Relaxed surfaces of Zr4NbB8CdTlHg (P31m)

Miller indices refer to the conventional cell with roughly a = 5.5 Å, c = 24.6 Å. A slab's termination, or an adsorbate's site, needn't be the most stable one. Unless it was free, the lattice is the bulk crystal's, which may come from another functional.

A (11-24) slab (120 B, 15 Cd, 15 Hg, 15 Nb, 15 Tl and 60 Zr atoms), relaxed in r2SCAN with the first 123 atoms held:
240
Lattice="9.53 0 0 0 27.0775 0 0 0 29.4739" pbc="T T F"
Cd 0 8.759 11.715
Tl 3.177 8.781 11.706
Tl 6.353 8.781 11.706
B 0 4.127 11.767
B 3.176 4.128 11.768
B 6.354 4.128 11.768
Cd 1.588 15.252 11.838
Tl 4.765 15.266 11.832
Cd 7.942 15.252 11.838
Zr 4.765 6.049 11.907
Zr 1.58 6.055 11.919
Zr 7.95 6.055 11.919
B 1.588 23.59 12.144
B 4.765 23.591 12.144
B 7.942 23.59 12.144
Zr 0 25.587 12.259
Zr 3.177 25.587 12.26
Zr 6.353 25.587 12.26
B 1.588 0.504 12.376
B 4.765 0.504 12.376
B 7.942 0.504 12.376
Nb 1.604 18.193 12.527
Nb 7.926 18.193 12.527
Nb 4.765 18.204 12.552
B 3.177 19.975 12.748
B 6.353 19.975 12.748
B 0 19.963 12.754
Hg 1.588 12.625 13.006
Hg 7.942 12.625 13.006
Hg 4.765 12.507 13.059
B 0 0.879 13.213
B 3.177 0.879 13.213
B 6.353 0.879 13.213
Zr 1.589 2.872 13.33
Zr 4.765 2.872 13.33
Zr 7.941 2.872 13.33
B 0 4.865 13.447
B 3.177 4.869 13.446
B 6.353 4.869 13.446
B 1.586 20.341 13.587
B 4.765 20.343 13.592
B 7.944 20.341 13.587
Zr 0 22.337 13.704
Zr 3.177 22.337 13.705
Zr 6.353 22.337 13.705
B 1.588 24.335 13.82
B 4.765 24.335 13.82
B 7.942 24.335 13.82
Tl 1.588 9.899 14.219
Cd 4.765 9.877 14.229
Tl 7.942 9.899 14.219
B 1.589 5.246 14.282
B 4.765 5.245 14.281
B 7.941 5.246 14.282
Tl 0 16.384 14.346
Zr 0 7.167 14.42
Zr 3.185 7.173 14.433
Zr 6.345 7.173 14.433
Cd 3.177 16.37 14.352
Cd 6.353 16.37 14.352
B 0 24.709 14.658
B 3.177 24.709 14.657
B 6.353 24.709 14.657
Zr 1.588 26.705 14.773
Zr 4.765 26.705 14.773
Zr 7.942 26.705 14.773
B 0 1.622 14.89
B 3.177 1.622 14.889
B 6.353 1.622 14.889
Nb 3.161 19.311 15.041
Nb 6.369 19.311 15.041
Nb 0 19.322 15.065
B 1.588 21.093 15.262
B 4.765 21.081 15.267
B 7.942 21.093 15.262
Hg 3.177 13.744 15.52
Hg 6.353 13.744 15.52
Hg 0 13.625 15.573
B 1.588 1.997 15.726
B 4.765 1.997 15.726
B 7.942 1.997 15.726
Zr 0 3.99 15.844
Zr 3.176 3.99 15.844
Zr 6.354 3.99 15.844
B 1.588 5.987 15.959
B 4.765 5.983 15.961
B 7.942 5.987 15.959
B 0 21.461 16.105
B 3.179 21.459 16.101
B 6.351 21.459 16.101
Zr 1.588 23.455 16.219
Zr 4.765 23.455 16.218
Zr 7.942 23.455 16.219
B 0 25.453 16.334
B 3.177 25.453 16.334
B 6.353 25.453 16.334
Cd 0 10.995 16.743
Tl 3.177 11.017 16.733
Tl 6.353 11.017 16.733
B 0 6.363 16.795
B 3.176 6.364 16.795
B 6.354 6.364 16.795
Zr 1.58 8.291 16.947
Zr 4.765 8.285 16.934
Zr 7.95 8.291 16.947
Cd 1.588 17.488 16.865
Tl 4.765 17.502 16.859
Cd 7.942 17.488 16.865
B 1.588 25.827 17.171
B 4.765 25.827 17.171
B 7.942 25.827 17.171
Zr 0 0.745 17.287
Zr 3.177 0.745 17.287
Zr 6.353 0.745 17.287
B 1.588 2.74 17.403
B 4.765 2.74 17.403
B 7.942 2.74 17.403
Nb 1.604 20.43 17.555
Nb 4.765 20.44 17.579
Nb 7.926 20.43 17.555
B 0 22.199 17.781
B 3.177 22.211 17.776
B 6.353 22.211 17.776
Nb 1.588 16.042 7.848
Nb 7.942 16.042 7.848
Nb 4.765 16.084 7.78
B 0 17.69 7.875
B 3.174 17.693 7.873
B 6.356 17.693 7.873
B 1.584 18.194 8.483
B 4.765 18.195 8.493
B 7.946 18.194 8.483
Zr 0 20.143 8.703
Zr 3.174 20.148 8.7
Zr 6.356 20.148 8.7
B 1.588 22.018 8.934
B 4.765 22.018 8.933
B 7.942 22.018 8.934
Tl 0 13.913 9.173
Cd 3.205 14.004 9.302
Cd 6.325 14.004 9.302
B 0 22.477 9.58
B 3.177 22.477 9.578
B 6.353 22.477 9.578
Zr 1.588 24.488 9.734
Zr 4.765 24.488 9.735
Zr 7.942 24.488 9.734
B 0 26.345 9.973
B 3.177 26.344 9.972
B 6.353 26.344 9.972
Nb 0 17.092 10.126
Nb 3.16 17.091 10.113
Nb 6.37 17.091 10.113
B 1.589 18.907 10.242
B 4.765 18.902 10.242
B 7.941 18.907 10.242
Hg 3.187 11.367 10.322
Hg 6.343 11.367 10.322
Hg 0 11.233 10.368
B 1.588 26.819 10.632
B 4.765 26.82 10.631
B 7.942 26.819 10.632
Zr 0 1.766 10.827
Zr 3.177 1.763 10.83
Zr 6.353 1.763 10.83
B 1.59 3.689 11.064
B 4.765 3.685 11.063
B 7.94 3.689 11.064
B 0 19.274 11.067
B 3.18 19.279 11.061
B 6.35 19.279 11.061
Zr 1.587 21.229 11.237
Zr 4.765 21.23 11.236
Zr 7.943 21.229 11.237
B 0 23.237 11.294
B 3.177 23.237 11.293
B 6.353 23.237 11.293
B 0 3.107 18.254
B 3.176 3.107 18.255
B 6.354 3.107 18.255
Zr 1.589 5.115 18.315
Zr 4.765 5.116 18.315
Zr 7.941 5.115 18.315
Hg 4.765 14.827 18.339
Hg 1.595 14.959 18.312
Hg 7.935 14.959 18.312
B 0 7.095 18.504
B 3.177 7.1 18.5
B 6.353 7.1 18.5
B 1.59 22.612 18.484
B 4.765 22.619 18.477
B 7.94 22.612 18.484
Zr 0 24.574 18.705
Zr 3.175 24.578 18.702
Zr 6.355 24.578 18.702
B 1.588 26.592 18.926
B 4.765 26.59 18.927
B 7.942 26.592 18.926
B 1.589 7.486 19.33
B 4.765 7.489 19.326
B 7.941 7.486 19.33
Zr 0 9.449 19.436
Zr 3.187 9.46 19.441
Zr 6.343 9.46 19.441
Cd 3.192 18.563 19.411
Cd 6.338 18.563 19.411
Tl 1.605 12.18 19.472
Cd 4.765 12.196 19.514
Tl 7.925 12.18 19.472
Tl 0 18.647 19.484
B 0 27.069 19.577
B 3.176 27.067 19.578
B 6.354 27.067 19.578
Zr 1.589 1.859 19.811
Zr 4.765 1.86 19.81
Zr 7.941 1.859 19.811
B 0 3.887 19.968
B 3.177 3.887 19.968
B 6.353 3.887 19.968
B 1.588 4.354 20.624
B 4.765 4.353 20.623
B 7.942 4.354 20.624
Zr 0 6.199 20.874
Zr 3.178 6.203 20.873
Zr 6.352 6.203 20.873
B 1.591 8.224 21.004
B 4.765 8.219 21.008
B 7.939 8.224 21.004
Hg 3.188 16.069 21.031
Hg 6.342 16.069 21.031
Hg 0 15.898 21.102
B 0 8.675 21.685
B 3.182 8.683 21.685
B 6.348 8.683 21.685
Zr 4.765 10.37 22.079
Cd 0 13.109 22.137
Zr 1.583 10.315 22.157
Zr 7.947 10.315 22.157
Tl 3.158 13.186 22.219
Tl 6.372 13.186 22.219

A (2-1-15) slab (120 B, 15 Cd, 15 Hg, 15 Nb, 15 Tl and 60 Zr atoms), relaxed in r2SCAN with the first 96 atoms held:
240
Lattice="9.53 0 0 4.765 28.3074 0 0 0 27.8606" pbc="T T F"
B 4.765 21.406 11.596
B 7.942 21.406 11.596
B 11.118 21.406 11.596
Zr 6.353 23.406 11.658
Zr 9.53 23.406 11.658
Zr 12.707 23.406 11.658
B 4.765 25.405 11.721
B 7.942 25.405 11.721
B 11.118 25.405 11.721
Tl 3.177 5.726 12.321
Tl 6.353 5.726 12.321
Cd 9.53 5.704 12.309
B 3.177 16.968 12.276
B 6.353 16.968 12.276
B 9.53 16.957 12.27
Zr 4.765 18.96 12.334
Zr 7.942 18.96 12.335
Zr 11.118 18.96 12.335
B 6.353 20.961 12.398
B 9.53 20.961 12.398
B 12.707 20.961 12.398
B 1.588 0.647 12.645
B 4.765 0.643 12.642
B 7.942 0.647 12.645
Zr 3.185 2.579 12.675
Zr 6.345 2.579 12.675
Zr 9.53 2.586 12.663
Tl 4.765 12.196 12.771
Cd 7.942 12.183 12.763
Cd 11.118 12.183 12.763
Nb 3.161 14.737 13.124
Nb 6.369 14.737 13.124
Nb 9.53 14.724 13.147
B 4.765 16.516 13.077
B 7.944 16.518 13.073
B 11.116 16.518 13.073
B 4.765 24.512 13.322
B 7.942 24.512 13.323
B 11.118 24.512 13.323
B 3.176 0.205 13.449
B 6.354 0.205 13.449
B 9.53 0.205 13.448
Zr 6.354 26.509 13.384
Zr 9.53 26.509 13.384
Zr 12.706 26.509 13.384
Hg 9.53 8.22 13.708
Hg 3.177 8.334 13.771
Hg 6.353 8.334 13.771
B 6.353 20.069 14
B 9.53 20.069 14
B 12.707 20.069 14
Zr 4.765 22.069 14.063
Zr 7.942 22.069 14.063
Zr 11.118 22.069 14.063
B 6.353 24.068 14.125
B 9.53 24.069 14.125
B 12.707 24.068 14.125
Tl 1.588 4.389 14.725
Cd 4.765 4.368 14.713
Tl 7.942 4.389 14.725
B 4.765 15.62 14.674
B 7.942 15.631 14.68
B 11.118 15.631 14.68
Zr 3.177 17.623 14.739
Zr 6.353 17.623 14.739
Zr 9.53 17.624 14.738
B 4.765 19.625 14.802
B 7.942 19.625 14.802
B 11.118 19.625 14.802
B 4.765 27.613 15.047
B 7.942 27.617 15.049
B 11.118 27.617 15.049
Zr 1.58 1.243 15.08
Zr 4.765 1.249 15.068
Zr 7.95 1.243 15.08
Cd 3.177 10.846 15.168
Cd 6.353 10.846 15.168
Tl 9.53 10.86 15.175
Nb 7.926 13.4 15.528
Nb 11.134 13.4 15.528
B 3.179 15.181 15.478
B 6.351 15.181 15.478
B 9.53 15.179 15.482
Nb 4.765 13.387 15.552
B 6.353 23.175 15.727
B 9.53 23.175 15.727
B 12.707 23.175 15.727
Zr 4.765 25.172 15.788
Zr 7.941 25.173 15.788
Zr 11.119 25.173 15.788
B 6.354 27.175 15.853
B 9.53 27.176 15.852
B 12.706 27.175 15.853
Hg 4.765 6.883 16.112
Hg 1.588 6.997 16.175
Hg 7.942 6.997 16.175
Tl 3.136 8.426 7.075
Tl 6.394 8.426 7.075
Cd 9.53 8.29 7.338
Zr 9.53 5.034 7.625
Zr 3.188 5.066 7.662
Zr 6.342 5.066 7.662
B 4.765 3.36 7.947
B 1.592 3.363 7.953
B 7.938 3.363 7.953
Zr 1.589 0.84 8.563
Zr 4.765 0.841 8.565
Zr 7.941 0.84 8.563
B 3.176 2.863 8.591
B 6.354 2.863 8.591
B 9.53 2.863 8.597
Hg 9.53 10.976 8.551
Hg 3.185 11.154 8.619
Hg 6.345 11.154 8.619
B 4.765 27.284 8.654
B 7.942 27.287 8.655
B 11.118 27.287 8.655
Zr 4.765 24.747 9.244
Zr 7.941 24.745 9.243
Zr 11.119 24.745 9.243
B 6.353 22.863 9.307
B 9.53 22.865 9.307
B 12.707 22.863 9.307
B 6.354 26.772 9.269
B 9.53 26.772 9.27
B 12.706 26.772 9.269
Cd 4.765 7.046 9.56
Tl 1.65 6.984 9.716
Tl 7.88 6.984 9.716
B 4.765 22.336 9.912
B 7.942 22.337 9.911
B 11.118 22.337 9.911
B 4.765 18.364 9.965
B 7.944 18.365 9.965
B 11.116 18.365 9.965
Zr 6.354 20.335 9.955
Zr 9.53 20.333 9.955
Zr 12.706 20.335 9.955
Tl 9.53 13.615 10.141
B 3.177 1.981 10.211
B 6.353 1.981 10.211
B 9.53 1.975 10.209
Cd 3.18 13.592 10.238
Cd 6.35 13.592 10.238
Zr 1.58 3.943 10.27
Zr 7.95 3.943 10.27
Zr 4.765 3.957 10.25
B 3.176 17.857 10.474
B 6.354 17.857 10.474
B 9.53 17.853 10.483
Nb 4.765 16.139 10.745
Nb 7.929 16.129 10.745
Nb 11.131 16.129 10.745
B 6.353 25.843 10.905
B 9.53 25.843 10.905
B 12.707 25.843 10.905
B 1.59 1.535 11.009
B 4.765 1.539 11.008
B 7.94 1.535 11.009
Zr 4.765 27.848 11.022
Zr 7.942 27.849 11.021
Zr 11.118 27.849 11.021
Hg 4.765 9.562 11.061
Hg 7.942 9.69 11.174
Hg 11.118 9.69 11.174
B 4.765 18.755 16.43
B 7.942 18.755 16.43
B 11.118 18.755 16.43
Zr 6.353 20.737 16.424
Zr 9.53 20.737 16.424
Zr 12.707 20.737 16.424
B 4.765 22.73 16.538
B 7.942 22.73 16.538
B 11.118 22.73 16.538
B 3.177 14.334 17.109
B 6.353 14.334 17.109
B 9.53 14.326 17.103
Zr 4.765 16.3 17.101
Zr 7.942 16.298 17.102
Zr 11.118 16.298 17.102
B 3.176 18.311 17.224
B 6.354 18.311 17.224
B 9.53 18.31 17.224
Cd 9.53 2.95 17.31
Tl 3.144 2.929 17.417
Tl 6.386 2.929 17.417
Tl 4.765 9.478 17.481
Cd 7.947 9.474 17.48
Cd 11.113 9.474 17.48
B 6.353 26.216 17.547
B 9.53 26.215 17.544
B 12.707 26.216 17.547
Zr 4.765 28.087 17.468
Zr 7.945 28.085 17.478
Zr 11.115 28.085 17.478
Nb 3.163 12.072 17.864
Nb 6.367 12.072 17.864
Nb 9.53 12.063 17.879
B 4.765 13.883 17.896
B 7.943 13.882 17.892
B 11.117 13.882 17.892
B 7.941 25.716 18.149
B 11.119 25.716 18.149
B 4.765 21.79 18.179
B 7.942 21.79 18.179
B 11.118 21.79 18.179
Zr 6.354 23.791 18.186
Zr 9.53 23.791 18.187
Zr 12.706 23.791 18.186
B 4.765 25.718 18.15
Hg 9.53 5.425 18.802
B 6.353 21.263 18.786
B 9.53 21.261 18.785
B 12.707 21.263 18.786
Hg 3.185 5.551 18.897
Hg 6.345 5.551 18.897
B 3.177 17.391 18.864
B 6.353 17.391 18.864
B 9.53 17.392 18.867
Zr 4.765 19.407 18.88
Zr 7.941 19.408 18.88
Zr 11.119 19.408 18.88
Zr 3.178 14.991 19.536
Zr 6.352 14.991 19.536
Zr 9.53 14.991 19.532
B 4.765 16.876 19.463
B 7.943 16.873 19.465
B 11.117 16.873 19.465
B 4.765 13.008 19.569
B 7.943 13.015 19.594
B 11.117 13.015 19.594
Cd 3.202 8.24 19.994
Cd 6.328 8.24 19.994
Tl 9.53 8.237 19.997
Nb 7.912 10.81 20.104
Nb 11.148 10.81 20.104
Nb 4.765 10.825 20.154
B 9.53 12.438 20.152
B 3.177 12.47 20.151
B 6.353 12.47 20.151

A (2-1-11) slab (96 B, 12 Cd, 12 Hg, 12 Nb, 12 Tl and 48 Zr atoms), relaxed in r2SCAN with the first 78 atoms held:
192
Lattice="9.53 0 0 4.765 24.8931 0 0 0 25.6148" pbc="T T F"
B 6.351 18.884 10.751
B 9.53 18.884 10.756
B 12.709 18.884 10.751
B 3.177 4.688 11.02
B 6.353 4.688 11.02
B 9.53 4.683 11.019
B 6.353 22.418 11.146
B 9.53 22.418 11.146
B 12.707 22.418 11.146
B 1.588 1.058 11.539
B 4.765 1.058 11.539
B 7.942 1.058 11.539
Tl 3.177 8.943 11.493
Tl 6.353 8.943 11.493
Cd 9.53 8.919 11.49
Nb 4.765 17.258 11.513
Nb 7.926 17.261 11.486
Nb 11.134 17.261 11.486
Hg 9.53 11.78 11.808
Hg 3.177 11.909 11.823
Hg 6.353 11.909 11.823
B 1.589 4.591 11.932
B 4.765 4.591 11.931
B 7.941 4.591 11.932
Zr 4.765 20.547 11.86
Zr 7.942 20.547 11.861
Zr 11.118 20.547 11.861
Cd 3.177 14.766 12.14
Cd 6.353 14.766 12.14
Tl 9.53 14.781 12.142
Zr 4.765 24.082 12.254
Zr 7.942 24.082 12.254
Zr 11.118 24.082 12.254
Zr 3.176 2.719 12.646
Zr 6.354 2.719 12.646
Zr 9.53 2.719 12.646
B 6.353 18.687 12.576
B 9.53 18.675 12.575
B 12.707 18.687 12.576
Zr 3.185 6.178 13.035
Zr 6.345 6.178 13.035
Zr 9.53 6.18 13.022
B 6.353 22.213 12.968
B 9.53 22.214 12.968
B 12.707 22.213 12.968
B 1.588 0.853 13.361
B 4.765 0.852 13.361
B 7.942 0.853 13.361
B 4.765 18.579 13.49
B 7.944 18.58 13.486
B 11.116 18.58 13.486
B 1.588 4.384 13.754
B 4.765 4.379 13.753
B 7.942 4.384 13.754
B 4.765 22.114 13.88
B 7.942 22.114 13.88
B 11.118 22.114 13.88
Cd 4.765 8.615 14.224
Tl 7.942 8.639 14.227
Tl 11.118 8.639 14.227
Nb 6.369 16.957 14.22
Nb 9.53 16.954 14.247
Nb 12.691 16.957 14.22
B 3.177 0.754 14.273
B 6.353 0.754 14.273
B 9.53 0.754 14.273
Hg 4.765 11.476 14.542
Hg 7.942 11.605 14.557
Hg 11.118 11.605 14.557
Zr 6.353 20.243 14.595
Zr 9.53 20.243 14.594
Zr 12.707 20.243 14.595
B 3.176 4.287 14.666
B 6.354 4.287 14.666
B 9.53 4.287 14.665
Tl 4.765 14.477 14.876
Cd 7.942 14.462 14.875
Cd 11.118 14.462 14.875
Zr 3.171 6.499 7.477
Zr 6.359 6.499 7.477
Zr 9.53 6.51 7.477
B 6.353 22.779 7.839
B 9.53 22.78 7.839
B 12.707 22.779 7.839
B 1.589 1.409 8.226
B 4.765 1.409 8.227
B 7.941 1.409 8.226
B 4.765 18.951 8.207
B 7.945 18.963 8.211
B 11.115 18.963 8.211
Cd 4.765 9.092 8.345
Tl 7.906 9.115 8.344
Tl 11.154 9.115 8.344
B 4.765 22.674 8.326
B 7.941 22.674 8.326
B 11.119 22.674 8.326
B 1.587 5.112 8.409
B 4.765 5.112 8.407
B 7.943 5.112 8.409
B 3.177 1.384 8.74
B 6.353 1.384 8.74
B 9.53 1.385 8.738
Hg 4.765 11.939 8.808
Hg 7.946 12.084 8.88
Hg 11.114 12.084 8.88
Nb 6.363 17.558 8.863
Nb 9.53 17.561 8.872
Nb 12.697 17.558 8.863
Zr 6.351 20.669 9.004
Zr 9.53 20.674 9.006
Zr 12.709 20.669 9.004
Tl 4.765 14.985 9.118
B 3.175 4.931 9.214
B 6.355 4.931 9.214
B 9.53 4.931 9.212
Cd 7.942 14.969 9.247
Cd 11.118 14.969 9.247
Zr 6.353 24.369 9.543
Zr 9.53 24.368 9.544
Zr 12.707 24.369 9.543
Zr 1.587 3.077 9.906
Zr 4.765 3.078 9.906
Zr 7.943 3.077 9.906
B 4.765 18.952 9.922
B 7.943 18.964 9.927
B 11.117 18.964 9.927
B 4.765 22.47 10.215
B 7.941 22.471 10.214
B 11.119 22.471 10.214
Zr 1.58 6.543 10.327
Zr 7.95 6.543 10.327
Zr 4.765 6.554 10.307
B 3.177 1.17 10.63
B 6.353 1.17 10.63
B 9.53 1.17 10.63
Zr 6.354 23.775 14.982
Zr 9.53 23.775 14.983
Zr 12.706 23.775 14.982
Zr 1.588 2.365 15.336
Zr 4.765 2.365 15.338
Zr 7.942 2.365 15.336
B 4.765 18.406 15.267
B 7.943 18.412 15.272
B 11.117 18.412 15.272
B 4.765 21.908 15.732
B 7.941 21.906 15.732
B 11.119 21.906 15.732
Zr 1.575 5.77 15.883
Zr 4.765 5.77 15.861
Zr 7.955 5.77 15.883
B 3.177 0.541 16.099
B 6.353 0.541 16.099
B 9.53 0.542 16.1
B 6.352 18.319 16.13
B 9.53 18.321 16.135
B 12.708 18.319 16.13
B 3.176 4.008 16.576
B 6.354 4.008 16.576
B 9.53 4.002 16.578
B 6.353 21.825 16.607
B 9.53 21.825 16.607
B 12.707 21.825 16.607
B 1.588 0.421 16.982
B 4.765 0.421 16.982
B 7.942 0.421 16.982
Cd 9.53 8.318 17.035
Nb 4.765 16.78 16.995
Nb 7.934 16.777 16.993
Nb 11.126 16.777 16.993
Tl 3.151 8.302 17.106
Tl 6.379 8.302 17.106
B 1.589 3.761 17.32
B 4.765 3.767 17.321
B 7.941 3.761 17.32
Zr 4.765 19.856 17.358
Zr 7.943 19.857 17.358
Zr 11.117 19.857 17.358
Hg 9.53 11.187 17.503
Hg 3.188 11.311 17.527
Hg 6.342 11.311 17.527
Cd 3.205 14.227 17.618
Cd 6.325 14.227 17.618
Zr 4.765 23.487 17.644
Zr 7.942 23.488 17.644
Zr 11.118 23.488 17.644
Tl 9.53 14.239 17.658
B 6.353 18.11 17.837
B 9.53 18.102 17.836
B 12.707 18.11 17.837
Zr 3.176 2.074 18.039
Zr 6.354 2.074 18.039
Zr 9.53 2.072 18.04

A (2-1-14) slab (120 B, 15 Cd, 15 Hg, 15 Nb, 15 Tl and 60 Zr atoms), relaxed in r2SCAN with the first 123 atoms held:
240
Lattice="9.53 0 0 0 27.0775 0 0 0 29.4863" pbc="T T F"
B 1.586 17.361 11.698
B 4.765 17.359 11.703
B 7.944 17.361 11.698
Cd 1.588 13.016 11.775
Tl 4.765 13.03 11.781
Cd 7.942 13.016 11.775
Cd 0 6.522 11.898
Tl 3.177 6.545 11.907
Tl 6.353 6.545 11.907
Nb 0 15.581 11.932
Nb 3.161 15.592 11.907
Nb 6.369 15.592 11.907
B 0 24.975 12.076
B 3.177 24.975 12.076
B 6.353 24.975 12.076
Zr 1.588 22.978 12.191
Zr 4.765 22.978 12.191
Zr 7.942 22.978 12.191
B 0 20.981 12.306
B 3.177 20.98 12.306
B 6.353 20.98 12.306
Zr 0 3.448 12.527
Zr 3.185 3.442 12.54
Zr 6.345 3.442 12.54
B 1.588 1.515 12.681
B 4.765 1.51 12.679
B 7.942 1.515 12.681
Hg 0 9.152 13.067
Hg 3.177 9.271 13.12
Hg 6.353 9.271 13.12
B 1.588 20.609 13.145
B 4.765 20.609 13.145
B 7.942 20.609 13.145
Zr 0 18.61 13.259
Zr 3.177 18.61 13.26
Zr 6.353 18.61 13.26
B 1.588 16.621 13.378
B 4.765 16.609 13.373
B 7.942 16.621 13.378
B 0 1.146 13.52
B 3.176 1.146 13.521
B 6.354 1.146 13.521
Zr 1.589 26.223 13.634
Zr 4.765 26.223 13.635
Zr 7.941 26.223 13.634
B 0 24.227 13.751
B 3.177 24.228 13.751
B 6.353 24.228 13.751
B 0 16.241 14.216
B 3.179 16.243 14.212
B 6.351 16.243 14.212
Tl 0 11.912 14.295
Cd 3.177 11.898 14.288
Cd 6.353 11.898 14.288
Tl 1.588 5.427 14.421
Cd 4.765 5.404 14.411
Tl 7.942 5.427 14.421
Nb 1.604 14.474 14.421
Nb 4.765 14.463 14.445
Nb 7.926 14.474 14.421
B 1.588 23.857 14.59
B 4.765 23.857 14.59
B 7.942 23.857 14.59
Zr 0 21.86 14.705
Zr 3.177 21.86 14.705
Zr 6.353 21.86 14.705
B 1.588 19.862 14.82
B 4.765 19.862 14.82
B 7.942 19.862 14.82
Zr 4.765 2.33 15.041
Zr 1.58 2.324 15.053
Zr 7.95 2.324 15.053
B 0 0.392 15.193
B 3.177 0.397 15.195
B 6.353 0.397 15.195
Hg 4.765 8.034 15.581
Hg 1.588 8.153 15.634
Hg 7.942 8.153 15.634
B 0 19.491 15.659
B 3.177 19.491 15.658
B 6.353 19.491 15.658
Zr 1.588 17.492 15.773
Zr 4.765 17.492 15.772
Zr 7.942 17.492 15.773
B 0 15.491 15.887
B 3.177 15.503 15.892
B 6.353 15.503 15.892
B 1.589 0.028 16.035
B 4.765 0.028 16.034
B 7.941 0.028 16.035
Zr 0 25.104 16.148
Zr 3.176 25.105 16.148
Zr 6.354 25.105 16.148
B 1.588 23.11 16.264
B 4.765 23.109 16.264
B 7.942 23.11 16.264
B 1.586 15.125 16.726
B 4.765 15.123 16.73
B 7.944 15.125 16.726
Cd 1.588 10.78 16.802
Tl 4.765 10.794 16.808
Cd 7.942 10.78 16.802
Cd 0 4.286 16.925
Tl 3.177 4.309 16.935
Tl 6.353 4.309 16.935
Nb 3.161 13.356 16.934
Nb 6.369 13.356 16.934
Nb 0 13.345 16.959
B 0 22.739 17.103
B 3.177 22.739 17.103
B 6.353 22.739 17.103
Zr 1.588 20.742 17.219
Zr 4.765 20.742 17.219
Zr 7.942 20.742 17.219
B 0 18.744 17.334
B 3.177 18.744 17.334
B 6.353 18.744 17.334
Zr 0 1.212 17.555
Zr 3.185 1.206 17.567
Zr 6.345 1.206 17.567
B 1.588 26.356 17.708
B 4.765 26.352 17.706
B 7.942 26.356 17.708
Zr 0 5.358 7.292
Zr 3.173 5.368 7.308
Zr 6.357 5.368 7.308
B 1.589 3.746 7.774
B 4.765 3.75 7.774
B 7.941 3.746 7.774
B 0 3.319 8.476
B 3.176 3.322 8.473
B 6.354 3.322 8.473
Zr 1.588 1.323 8.608
Zr 4.765 1.325 8.611
Zr 7.942 1.323 8.608
Tl 1.623 7.635 8.937
Cd 4.765 7.638 8.874
Tl 7.907 7.635 8.937
B 0 26.556 8.859
B 3.177 26.56 8.859
B 6.353 26.56 8.859
B 1.589 26.102 9.517
B 4.765 26.103 9.519
B 7.941 26.102 9.517
Zr 0 24.081 9.67
Zr 3.177 24.081 9.669
Zr 6.353 24.081 9.669
B 1.588 22.214 9.902
B 4.765 22.214 9.902
B 7.942 22.214 9.902
Zr 1.577 4.589 10.015
Zr 4.765 4.612 10.005
Zr 7.953 4.589 10.015
B 0 2.611 10.149
B 3.178 2.619 10.15
B 6.352 2.619 10.15
Hg 4.765 10.241 10.267
Hg 1.584 10.407 10.365
Hg 7.946 10.407 10.365
B 0 21.74 10.552
B 3.176 21.741 10.552
B 6.354 21.741 10.552
Zr 1.588 19.732 10.776
Zr 4.765 19.734 10.778
Zr 7.942 19.732 10.776
B 1.59 2.249 10.982
B 7.94 2.249 10.982
B 4.765 2.251 10.979
B 0 17.764 11.001
B 3.179 17.766 10.999
B 6.351 17.766 10.999
Zr 0 0.262 11.168
Zr 3.177 0.263 11.167
Zr 6.353 0.263 11.167
B 1.589 25.332 11.225
B 4.765 25.332 11.225
B 7.941 25.332 11.225
Zr 0 16.378 18.243
Zr 3.178 16.376 18.244
Zr 6.352 16.376 18.244
B 1.589 18.39 18.186
B 4.765 18.389 18.185
B 7.941 18.39 18.186
Hg 3.169 6.873 18.35
Hg 6.361 6.873 18.35
Hg 0 6.72 18.362
B 1.588 14.419 18.426
B 4.765 14.409 18.422
B 7.942 14.419 18.426
B 0 25.899 18.411
B 3.177 25.894 18.408
B 6.353 25.894 18.408
Zr 1.589 23.997 18.651
Zr 4.765 23.996 18.65
Zr 7.941 23.997 18.651
B 0 21.97 18.848
B 3.176 21.97 18.849
B 6.354 21.97 18.849
Tl 0 9.559 19.212
Cd 3.18 9.567 19.217
Cd 6.35 9.567 19.217
B 0 14.038 19.249
B 3.178 14.035 19.244
B 6.352 14.035 19.244
Nb 1.6 12.217 19.372
Nb 4.765 12.212 19.393
Nb 7.93 12.217 19.372
B 1.588 21.498 19.507
B 4.765 21.496 19.507
B 7.942 21.498 19.507
Cd 4.765 3.188 19.558
Tl 1.616 3.136 19.664
Tl 7.914 3.136 19.664
Zr 0 19.637 19.744
Zr 3.176 19.637 19.744
Zr 6.354 19.637 19.744
B 1.588 17.623 19.902
B 4.765 17.624 19.905
B 7.942 17.623 19.902
B 0 17.163 20.545
B 3.178 17.16 20.547
B 6.352 17.16 20.547
Zr 1.588 15.288 20.782
Zr 4.765 15.287 20.779
Zr 7.942 15.288 20.782
Hg 4.765 5.707 21.003
B 0 13.315 20.985
B 3.177 13.325 21.01
B 6.353 13.325 21.01
Hg 1.579 5.795 21.113
Hg 7.951 5.795 21.113
B 1.588 12.835 21.615
B 4.765 12.803 21.62
B 7.942 12.835 21.615
Nb 3.143 11.177 21.712
Nb 6.387 11.177 21.712
Nb 0 11.194 21.757
Cd 1.56 8.602 21.875
Tl 4.765 8.622 21.876
Cd 7.97 8.602 21.875
